Relaxed structures: amorphous Si91La9 oxynitride with 77% N

A learned potential made each cell by melting and quenching, and DFT then relaxed it at 0 K.

A cell of the glass, with its volume free (La4N46O13Si38), relaxed in r2SCAN+rVV10:
101
Lattice="10.644 0 0 0 10.644 0 0 0 10.644" pbc="T T T"
O 4.383 1.289 0.038
O 8.29 7.237 0.039
Si 1.349 9.097 0.269
N 10.31 8.817 0.351
La 8.858 5.082 0.746
O 4.59 9.598 1.063
Si 8.993 8.192 1.194
La 4.158 5.42 1.434
Si 8.11 1.846 1.564
N 1.952 9.85 1.726
La 1.321 2.015 1.752
N 5.442 3.485 1.897
N 9.609 1.17 1.992
N 7.523 8.791 2.002
N 6.706 5.865 2.051
N 6.802 0.873 2.214
Si 3.567 9.108 2.226
Si 5.5 1.934 2.354
N 7.93 3.348 2.358
N 9.322 7.117 2.547
N 10.503 3.991 2.564
N 3.593 7.503 2.691
Si 7.415 7.209 2.779
Si 6.596 4.421 3.036
Si 7.25 10.09 3.078
N 2.526 3.657 3.172
Si 9.121 3.659 3.532
N 1.234 6.135 3.516
Si 1.66 9.896 3.482
Si 1.108 4.484 3.619
Si 9.765 0.883 3.662
N 4.543 1.698 3.698
Si 10.557 7.228 3.824
N 3.357 9.993 3.787
Si 2.466 7.239 3.933
Si 3.867 3.299 4.119
N 1.148 8.432 4.086
N 8.651 10.305 4.12
N 0.772 0.508 4.171
N 5.967 9.792 4.204
N 5.235 4.44 4.262
N 8.074 4.811 4.259
N 6.998 7.283 4.447
Si 4.633 0.2 4.557
N 9.463 2.324 4.587
O 0.516 4.244 5.17
Si 8.151 6.216 5.157
N 9.658 7.064 5.271
Si 6.339 8.556 5.33
O 3.189 6.833 5.35
N 3.581 3.398 5.834
Si 8.556 10.334 5.835
Si 10.364 2.982 5.863
Si 0.953 0.387 5.996
Si 5.086 4.294 5.994
N 4.971 0.715 6.236
O 7.735 1.011 6.25
N 1.043 2.023 6.426
O 5.207 8.133 6.436
O 7.55 9.118 6.35
O 10.105 10.413 6.384
N 6.506 3.432 6.524
Si 3.985 7.017 6.739
Si 6.386 1.703 6.785
N 2.341 10.277 6.764
N 8.013 6.058 6.877
Si 2.425 2.921 7.035
Si 9.613 6.976 7.002
N 9.431 3.633 7.221
N 4.841 5.541 7.194
Si 7.812 4.377 7.314
Si 3.77 0.488 7.447
O 0.124 6.003 7.531
N 1.669 4.054 8.025
Si 0.038 4.505 8.041
N 2.931 7.606 7.977
N 3.352 1.969 8.142
N 9.485 8.138 8.148
Si 2.423 9.259 8.205
N 6.536 1.643 8.473
La 7.167 8.14 8.792
N 3.925 10.026 8.793
N 7.156 4.571 8.949
Si 5.378 5.211 8.865
Si 10.042 9.291 9.239
N 8.737 10.329 9.227
N 1.122 9.666 9.251
Si 7.503 0.678 9.54
Si 6.565 3.016 9.531
N 4.954 3.688 9.649
Si 3.259 6.969 9.575
Si 3.699 2.493 9.742
Si 1.722 4.33 9.744
O 10.624 4.457 9.731
N 4.969 6.63 9.706
O 6.325 10.197 10.012
N 2.472 5.678 10.255
Si 4.722 10.368 10.277
N 7.67 2.112 10.563
N 2.311 2.979 10.55
O 2.688 8.17 10.592

A cell of the glass, with its volume free (La4N44O14Si37), relaxed in r2SCAN+rVV10:
99
Lattice="10.539 0 0 0 10.539 0 0 0 10.539" pbc="T T T"
O 8.946 1.374 0.055
N 9.894 6.128 0.189
Si 10.213 7.86 0.247
Si 2.578 6.602 0.432
N 1.333 7.774 0.639
Si 2.598 0.962 0.669
Si 3.596 3.754 0.803
Si 6.936 5.099 0.824
N 6.509 1.676 1.14
Si 6.187 10.513 1.162
N 2.62 5.095 1.396
N 6.393 7.95 1.418
Si 8.222 1.306 1.545
N 5.472 4.227 1.543
N 3.582 7.723 1.47
N 7.811 10.189 1.639
O 2.349 10.257 1.621
N 2.903 2.321 1.701
N 9.309 7.91 1.773
Si 2.171 8.683 1.77
Si 9.439 6.162 1.864
Si 5.83 2.748 2.188
N 7.913 5.472 2.195
Si 4.947 8.307 2.244
Si 7.834 8.604 2.163
N 5.049 10.088 2.393
N 8.823 2.124 2.812
N 0.315 5.93 2.828
Si 1.839 5.121 2.995
Si 2.174 2.042 3.341
N 1.515 8.73 3.325
N 0.794 1.063 3.662
N 5.222 2.257 3.665
Si 4.73 0.554 3.764
Si 9.658 1.235 3.927
Si 0.851 7.236 3.866
O 4.987 7.857 3.866
N 7.494 8.408 3.927
N 1.875 3.648 3.971
O 9.382 10.152 4.049
N 3.097 0.734 4.112
Si 1.704 10.209 4.213
La 6.861 5.753 4.326
N 2.241 6.276 4.285
N 10.069 7.633 4.838
Si 6.033 8.714 4.822
Si 8.898 8.872 4.814
Si 5.173 3.352 5.118
N 4.508 4.903 5.105
N 5.568 10.335 5.103
N 6.832 3.606 5.438
N 9.237 1.678 5.528
Si 1.245 3.917 5.602
O 10.341 4.725 5.627
Si 3.288 6 5.607
O 1.588 9.591 5.731
Si 7.866 2.499 6.124
O 6.231 7.746 6.147
O 4.645 2.214 6.25
Si 5.474 0.746 6.547
Si 9.815 7.418 6.489
N 1.164 2.561 6.558
O 2.162 5.037 6.644
N 8.645 8.757 6.575
N 8.497 6.209 6.737
N 3.32 7.426 6.712
Si 10.162 2.033 6.942
O 6.977 1.321 6.95
Si 9.422 4.774 7.019
Si 1.993 8.604 6.986
N 0.749 7.37 7.293
Si 7.472 7.558 7.262
N 8.811 3.236 7.377
N 4.729 0.11 7.822
O 5.038 5.782 7.863
La 2.86 1.755 8.127
Si 1.329 5.931 8.068
N 10.231 1.03 8.344
Si 3.964 6.906 8.273
N 2.071 9.669 8.294
N 10.435 5.067 8.351
La 5.949 3.974 8.735
La 8.051 10.188 8.837
N 7.306 7.874 8.858
Si 0.712 10.167 9.116
N 2.59 6.24 9.208
N 4.561 8.117 9.296
Si 4.592 9.842 9.271
N 3.847 3.329 9.747
N 10.039 9.143 9.701
Si 10.337 1.873 9.921
Si 9.547 4.732 9.866
N 7.893 4.346 10.115
Si 6.121 7.8 10.111
O 3.739 0.43 10.176
N 1.221 0.996 10.215
N 6.041 9.834 10.175
O 10.502 3.421 10.272
O 5.997 6.095 10.396

A cell of the glass, with its volume free (La3N45O13Si38), relaxed in r2SCAN+rVV10:
99
Lattice="10.5092 0 0 0 10.5092 0 0 0 10.5092" pbc="T T T"
Si 6.627 7.396 0.045
Si 2.511 1.622 0.107
N 9.679 4.669 0.154
N 1.052 0.664 0.304
N 1.819 3.318 0.266
O 6.251 0.851 0.47
N 7.161 5.759 0.456
Si 7.414 2.003 0.647
Si 10.043 6.271 0.73
N 9.046 1.325 0.831
O 10.016 9.094 0.752
Si 2.39 7.335 1.238
O 1.122 6.302 1.315
N 2.187 8.995 1.457
Si 0.735 9.848 1.512
Si 3.643 9.945 1.532
N 3.314 1.136 1.554
N 6.39 7.585 1.807
Si 1.435 3.491 1.913
N 5.173 3.384 2.055
Si 7.505 6.263 2.088
N 7.723 2.817 2.157
N 9.167 6.468 2.178
Si 9.285 2.234 2.34
N 3.56 7.058 2.445
Si 4.003 2.324 2.596
N 10.481 3.441 2.571
Si 5.079 7.852 2.806
N 4.691 9.528 2.858
N 2.704 3.44 2.962
Si 6.535 3.559 3.053
N 0.49 9.866 3.274
N 6.934 5.238 3.376
O 7.017 0.31 3.784
Si 5.436 0.081 3.993
N 4.394 1.45 3.985
N 9.374 1.574 3.981
La 9.745 5.162 4.223
O 2.223 5.75 4.188
Si 3.209 7.059 4.168
Si 0.229 0.633 4.434
Si 2.819 4.229 4.435
N 4.948 7.126 4.467
N 6.758 2.825 4.631
Si 7.825 1.422 4.75
Si 0.658 8.848 4.729
N 1.827 1.235 4.757
Si 6.407 6.165 4.765
O 10.175 7.564 4.841
N 7.511 7.375 4.972
N 2.291 8.231 5.189
Si 3.535 0.856 5.343
N 4.265 4.192 5.338
N 5.066 10.363 5.706
N 1.834 3.937 5.837
N 10.403 10.049 5.762
Si 5.815 3.57 5.862
Si 8.845 7.583 5.918
Si 1.706 2.248 6.122
N 6.522 5.155 6.195
N 7.85 0.717 6.353
N 8.771 3.567 6.6
O 3.264 6.279 6.738
N 3.09 1.575 6.844
O 0.291 1.995 6.788
Si 3.232 4.652 6.759
N 9.291 6.149 6.753
Si 2.441 7.673 6.876
Si 6.2 0.782 6.955
Si 8.035 4.979 7.044
N 5.624 2.399 7.129
La 6.059 8.243 7.066
Si 9.15 10.156 7.051
N 8.476 8.631 7.155
O 0.998 7.388 7.495
Si 10.044 3.21 7.58
Si 4.085 2.388 7.972
O 3.395 8.487 7.966
Si 10.41 6.309 8.103
N 3.675 4.011 8.212
N 0.449 4.663 8.285
N 5.899 10.405 8.336
O 7.728 5.265 8.606
N 9.585 10.238 8.843
N 10.175 2.46 9.132
N 5.435 7.255 9.36
N 3.943 1.648 9.541
Si 4.014 8.147 9.51
N 9.996 7.115 9.63
Si 5.217 0.363 9.79
Si 0.383 3.835 9.803
Si 9.328 8.74 9.77
Si 10.054 0.991 9.965
N 7.089 3.193 10.02
Si 8.035 4.578 10.065
O 7.741 8.477 10.079
O 2.974 7.096 10.238
La 4.97 4.478 10.296
N 4.303 9.557 10.475

A cell of the glass, with its volume free (La4N44O14Si37), relaxed in r2SCAN+rVV10:
99
Lattice="10.6882 0 0 0 10.6882 0 0 0 10.6882" pbc="T T T"
N 10.554 4.861 0.109
Si 1.095 5.957 0.248
N 5.355 4.716 0.27
N 1.429 9.649 0.279
Si 3.647 4.333 0.402
Si 10.624 3.244 0.522
N 1.492 2.514 0.614
Si 6.618 3.441 0.645
N 2.686 5.672 0.611
N 8.789 0.187 0.662
N 5.525 7.148 0.695
Si 5.45 8.874 0.711
N 7.65 4.872 1.153
O 0.672 7.259 1.288
Si 6.169 5.762 1.497
Si 1.565 10.486 1.842
N 3.001 0.848 1.939
N 3.601 3.626 1.92
Si 2.445 2.443 2.052
N 9.881 3.168 2.081
N 6.042 2.732 2.169
N 5.268 9.528 2.29
Si 9.19 10.531 2.3
Si 8.879 4.612 2.433
N 0.091 0.565 2.511
La 3.055 7.027 2.551
O 9.44 8.933 2.663
Si 4.913 3.831 2.956
N 5.469 5.506 3.001
Si 3.921 10.511 2.99
N 7.715 0.39 3.135
N 9.216 6.107 3.122
N 2.404 9.499 3.063
Si 7.111 2.114 3.346
Si 10.665 2.146 3.309
N 1.565 2.78 3.517
N 7.974 3.714 3.621
Si 9.825 7.591 3.628
Si 6.326 10.076 3.562
N 5.092 0.451 4.187
N 2.377 5.574 4.182
N 4.195 3.406 4.378
Si 2.514 3.903 4.465
N 0.741 7.811 4.457
O 6.418 8.798 4.645
Si 1.656 9.377 4.663
N 9.74 1.995 4.798
La 6.957 5.956 4.839
O 8.787 7.842 4.923
N 6.964 2.13 5.12
Si 8.418 3.055 5.108
N 0.877 0.037 5.274
Si 1.442 6.407 5.327
O 0.319 5.226 5.624
N 3.096 9.422 5.558
Si 5.665 1.207 5.746
Si 10.19 0.668 5.887
O 2.578 3.602 6.123
Si 4.329 3.603 6.094
O 8.551 4.379 6.085
Si 6.12 8.886 6.311
N 5.204 5.007 6.397
Si 8.989 8.232 6.503
N 9.228 10.067 6.518
N 4.642 2.071 6.72
Si 9.842 5.261 6.709
N 4.938 7.757 6.716
N 6.264 10.576 6.698
N 2.211 6.947 6.78
Si 3.293 8.338 6.754
La 2.555 0.96 6.898
N 9.511 6.794 7.235
O 10.34 1.638 7.258
N 7.487 8.509 7.296
Si 7.782 10.212 7.435
Si 5.138 6.204 7.566
O 10.088 4.282 8.001
Si 10.554 2.763 8.406
N 2.763 8.812 8.386
Si 2.352 7.097 8.524
O 1.468 2.817 8.589
N 6.431 6.163 8.72
N 3.875 6.266 8.851
O 8.17 0.074 8.997
N 2.834 0.714 9.298
La 8.761 6.13 9.52
N 1.028 7.052 9.572
Si 2.37 2.199 9.833
Si 2.805 9.828 9.787
N 9.868 2.326 9.888
O 3.581 3.279 9.871
Si 5.25 6.194 9.9
Si 8.444 1.465 10.23
N 7.108 2.381 10.22
N 9.44 8.393 10.224
Si 8.341 9.609 10.345
O 6.784 9.249 10.57
Si 0.393 8.298 10.651
O 4.092 9.271 10.654

A cell of the glass, with its volume free (La4N46O13Si38), relaxed in r2SCAN+rVV10:
101
Lattice="10.6081 0 0 0 10.6081 0 0 0 10.6081" pbc="T T T"
N 10.113 2.205 0.026
N 5.721 4.318 0.121
Si 2.665 1.872 0.318
N 0.146 9.538 0.447
N 9.803 6.167 0.484
Si 5.904 5.954 0.556
O 1.535 4.912 0.734
Si 10.558 0.673 0.786
Si 8.219 6.599 0.958
N 3.431 3.21 1.079
N 4.686 6.944 1.067
La 4.591 9.538 1.085
N 1.561 1.096 1.346
N 7.514 2.356 1.261
Si 0.692 6.122 1.352
N 1.884 7.392 1.381
Si 6.575 3.809 1.524
N 9.048 0.234 1.583
Si 9.437 9.159 1.592
N 8.099 8.122 1.682
N 7.173 5.488 1.848
Si 3.422 6.853 2.213
Si 7.702 0.935 2.367
N 6.197 0.083 2.648
Si 3.724 3.725 2.664
N 5.476 3.653 2.879
O 0.277 6.035 2.906
O 10.231 8.699 2.944
Si 1.799 0.938 3.027
N 3.331 5.374 3.211
N 4.07 8.1 3.216
O 2.942 10.352 3.159
La 6.461 7.712 3.431
N 2.64 2.512 3.647
Si 0.278 7.481 3.707
N 0.475 0.545 3.862
N 8.054 0.828 4.148
Si 2.964 8.979 4.101
O 1.685 8.013 4.303
Si 6.324 0.325 4.357
Si 6.025 4.184 4.444
O 7.49 3.481 4.492
Si 9.74 0.981 4.71
N 10.111 2.727 4.863
Si 1.217 2.993 4.918
Si 3.315 5.208 5.034
N 10.11 6.939 5.067
N 4.901 1.107 5.182
Si 3.657 2.262 5.167
N 4.419 3.813 5.212
N 6.653 5.771 5.165
N 1.599 4.644 5.27
N 5.849 9.469 5.316
Si 8.486 6.421 5.513
Si 8.739 3.482 5.558
O 3.202 9.481 5.638
N 8.099 8.037 5.779
Si 0.319 5.634 5.887
N 2.135 1.961 6.038
N 9.282 4.983 6.09
N 4.067 6.279 6.13
Si 4.518 10.313 6.12
N 9.954 0.457 6.395
Si 6.832 8.778 6.544
Si 5.696 6.027 6.672
N 8.02 2.589 6.856
O 1.026 6.511 7.03
Si 0.992 1.113 7.078
La 10.285 8.612 7.305
O 7.063 10.207 7.343
Si 9.147 1.513 7.58
N 6.24 7.463 7.577
N 6.092 4.748 7.815
N 4.303 10.547 7.799
N 0.027 2.278 7.9
N 1.48 10.418 8.01
Si 7.052 3.317 8.056
La 2.973 6.999 8.213
O 8.966 6.44 8.366
N 5.608 2.492 8.677
Si 7.58 7.318 8.784
Si 7.536 10.19 8.93
Si 2.897 10.282 8.871
Si 5.055 0.944 9.015
N 8.369 8.781 9.011
N 8.378 1.017 9.07
Si 5.073 4.139 9.15
O 0.109 4.625 9.081
N 3.603 4.961 9.273
Si 0.362 3.038 9.359
O 8.045 3.529 9.392
Si 10.23 6.136 9.406
N 0.788 7.372 9.361
N 1.977 2.827 9.706
O 6.13 10.492 9.794
N 2.884 8.938 9.901
N 3.693 0.808 10.067
N 7.094 6.664 10.219
Si 8.426 2.238 10.35
Si 2.676 4.2 10.45
Si 1.403 8.404 10.59

A cell of the glass, with its volume free (La3N45O13Si38), relaxed in r2SCAN+rVV10:
99
Lattice="10.4924 0 0 0 10.4924 0 0 0 10.4924" pbc="T T T"
N 6.303 9.406 0.195
Si 3.912 2.061 0.296
Si 1.091 6.056 0.263
N 5.633 6.665 0.448
Si 5 8.336 0.446
O 2.076 10.072 0.387
N 2.747 5.666 0.552
Si 7.341 6.359 0.77
N 8.357 7.815 0.791
N 8.044 0.72 0.859
Si 10.087 7.867 0.942
Si 0.591 0.053 1.007
N 9.162 3.181 1.221
Si 7.714 9.466 1.291
N 4.32 0.944 1.59
N 3.886 3.319 1.551
O 1.215 3.913 1.625
O 0.123 6.346 1.578
O 4.027 8.662 1.694
Si 2.732 4.473 1.787
N 0.007 9.197 1.81
Si 7.906 2.094 1.88
N 0.628 1.341 2.243
N 6.424 2.901 2.224
Si 0.055 2.958 2.231
N 7.649 5.432 2.185
Si 3.9 10.054 2.541
Si 4.828 2.28 2.598
N 8.028 9.406 3.006
Si 6.619 4.403 3.087
N 2.407 10.015 3.342
O 2.668 5.085 3.352
Si 8.89 5.292 3.45
N 8.442 1.719 3.469
La 1.546 7.827 3.46
N 5.331 9.724 3.509
O 5.157 4.839 3.561
N 10.049 3.812 3.736
Si 1.189 0.613 3.779
N 9.496 6.779 3.819
O 6.732 7.317 3.825
Si 8.26 7.908 3.93
Si 8.511 0.147 4.098
N 3.965 7.29 4.078
N 4.705 1.882 4.289
Si 3.988 5.665 4.34
Si 5.377 8.145 4.264
N 7.703 4.341 4.436
Si 8.691 2.972 4.618
N 10.186 10.391 4.557
Si 5.549 0.388 4.725
N 1.894 1.77 4.865
La 1.468 3.99 5.315
N 7.189 0.384 5.379
Si 3.424 1.422 5.53
N 8.571 8.475 5.574
N 0.983 8.284 5.796
Si 10.124 9.242 5.843
N 4.252 10.459 5.781
N 3.58 5.064 5.857
N 5.801 8.353 5.963
N 8.759 2.342 6.304
Si 7.312 8.331 6.663
Si 7.515 1.211 6.852
Si 4.596 9.211 6.854
O 3.475 8.07 6.998
O 6.121 2.085 7.152
O 10.146 4.368 7.233
Si 1.86 8.092 7.182
N 3.483 1.873 7.261
O 9.886 10.029 7.262
Si 3.198 5.391 7.464
Si 9.776 2.776 7.616
N 1.728 6.432 7.742
N 0.695 1.793 7.834
N 2.118 4.072 7.934
Si 4.901 1.349 8.12
Si 0.79 5.096 8.232
N 5.173 10.127 8.209
Si 2.241 2.433 8.291
N 7.342 8.243 8.278
N 1.707 9.417 8.338
Si 0.456 0.099 8.36
N 7.705 0.515 8.502
La 6.252 4.098 8.573
N 4.417 5.476 8.634
Si 6.67 9.615 8.964
N 8.856 2.817 9.11
N 5.095 2.243 9.56
Si 8.697 1.112 9.779
N 0.126 4.976 9.791
N 3.705 7.976 9.834
N 10.253 0.368 9.932
O 2.511 2.079 9.883
Si 2.162 8.771 9.882
O 7.907 5.173 10.119
Si 4.095 6.299 10.069
N 0.88 7.657 10.22
Si 9.203 4.083 10.258
